Relaxed structures: NiAl with Ag on 4 of 10 Ni sites and Ga on 1 of 10 Al sites

The cell and atoms relaxed within their starting symmetry. The learned potential PET-MAD chose the sites of any additives.

The crystal (Ag4Al9GaNi6), relaxed in r2SCAN:
20
Lattice="6.9844 0.2056 0.1138 -2.6048 5.9678 0.0009 -1.3037 -0.568 6.3515" pbc="T T T"
Al 3.469 3.61 0.303
Ni 2.818 1.28 0.673
Al -0.355 4.799 0.959
Ag -1.29 2.286 1.232
Ga 2.07 5.897 1.633
Ni 1.538 3.507 1.966
Al 0.999 1.129 2.294
Ag -2.605 4.534 2.583
Al 3.421 2.23 2.966
Ni 0.246 5.752 3.25
Al -0.385 3.411 3.62
Ag -1.298 0.899 3.822
Al 2.172 4.409 4.199
Ni 1.478 2.038 4.504
Al 0.952 -0.373 4.861
Ni 4.374 3.33 5.193
Al 3.428 0.866 5.405
Ni 0.291 4.416 5.769
Al -0.397 2.046 6.088
Ag 3.085 5.567 6.459
